Relaxed surfaces of AgInTe2 (I-42d)

Miller indices refer to the conventional cell with roughly a = 6.5 Å, c = 12.7 Å. A slab's termination, or an adsorbate's site, needn't be the most stable one. Unless it was free, the lattice is the bulk crystal's, which may come from another functional.

A (103) slab (6 Ag, 6 In and 12 Te atoms), relaxed in r2SCAN+rVV10 with the first 10 atoms held:
24
Lattice="6.4766 0 0 -3.2383 11.6215 0 0 0 24.634" pbc="T T F"
In 0 8.915 10.325
Te -1.619 11.166 10.755
Ag 3.238 1.75 11.214
Te 1.646 3.979 11.658
Ag 3.238 6.208 12.102
Te 1.619 8.414 12.561
In 3.238 10.665 12.991
Te 4.83 1.272 13.435
In 0 3.5 13.879
Te 4.857 5.752 14.309
Te 2.199 4.211 7.601
Te 1.123 9.051 7.786
Ag 2.571 6.83 8.384
Te 4.244 2.594 8.69
Ag 3.066 10.203 9.079
In -0.063 4.349 9.445
Te -1.615 6.654 9.918
Ag 0.022 8.053 14.873
Te -1.883 10.096 15.342
Ag 2.973 0.705 15.407
In 2.68 5.474 15.982
Te 1.507 2.97 16.204
In 1.76 10.445 16.575
Te 1.405 7.501 17.232

A (001) slab (8 Ag, 8 In and 16 Te atoms), relaxed in r2SCAN+rVV10:
32
Lattice="6.4766 0 0 0 12.9532 0 0 0 27.1564" pbc="T T F"
Te 4.298 2.309 7.193
Te 2.179 4.168 7.193
In 0 9.715 8.206
In 0 3.238 8.888
Ag 3.785 0.613 9.229
Ag 2.692 5.864 9.229
Te 1.58 8.101 10.264
Te 4.897 11.328 10.264
Te 1.53 1.536 10.496
Te 4.946 4.94 10.496
Ag 3.238 9.715 11.804
Ag 3.238 3.238 11.911
In 0.082 6.617 12.076
In 6.395 12.812 12.076
Te 4.857 1.653 13.578
Te 1.619 4.824 13.578
Te 4.857 8.26 13.578
Te 1.619 11.169 13.578
In 3.156 6.617 15.081
In 3.32 12.812 15.081
Ag 0 3.238 15.246
Ag 0 9.715 15.352
Te 1.708 1.536 16.66
Te 4.769 4.94 16.66
Te 1.659 8.101 16.893
Te 4.818 11.328 16.893
Ag 5.93 0.613 17.928
Ag 0.546 5.864 17.928
In 3.238 3.238 18.268
In 3.238 9.715 18.951
Te 5.417 2.309 19.963
Te 1.059 4.168 19.963

A (215) slab (12 Ag, 12 In and 24 Te atoms), relaxed in r2SCAN+rVV10 with the first 18 atoms held:
48
Lattice="12.0643 0 0 -3.372 11.5834 0 0 0 25.6316" pbc="T T F"
Ag 7.771 8.654 10.774
Te 0.836 3.914 11.029
Ag 10.326 4.926 11.252
Te 3.42 0.18 11.484
In 0.817 1.198 11.731
Te 2.589 8.001 11.954
In 0 9.053 12.21
Te 5.115 4.279 12.457
Ag 2.555 5.325 12.688
Te 7.685 0.586 12.943
Ag 5.11 1.597 13.167
Te 6.897 8.434 13.398
In 4.294 9.452 13.645
Te 9.438 4.672 13.869
In 6.849 5.724 14.124
Te -0.1 0.95 14.371
Ag 9.404 1.996 14.603
Te -0.903 8.84 14.858
Te -0.603 10.548 6.751
Te 2.011 6.866 7.44
Te 4.517 2.997 8.223
In -0.084 8.42 8.324
Ag -2.605 11.072 8.349
Te 3.535 10.924 8.395
Ag 4.292 0.152 8.805
In 2.451 4.597 8.895
Te 6.209 7.288 8.959
Ag 3.673 8.314 9.34
Te 8.738 3.533 9.464
In 6.218 4.691 9.772
In 8.307 0.871 10.119
Te 7.645 11.377 10.23
Te -1.665 7.629 10.486
In 1.882 2.656 15.202
Te 1.589 5.333 15.315
Ag 8.409 9.636 15.383
Ag 1.212 10.244 15.725
In -1.191 6.138 15.813
Te 4.22 1.351 16.003
Ag 3.846 6.405 16.253
Te 3.594 9.169 16.402
In 6.47 2.862 16.525
Te 6.299 5.597 16.92
In 5.749 10.77 17.127
Te 8.878 1.937 17.426
Ag 8.49 7.37 17.757
Te 8.126 10.003 18.105
Te -1.604 5.677 18.409
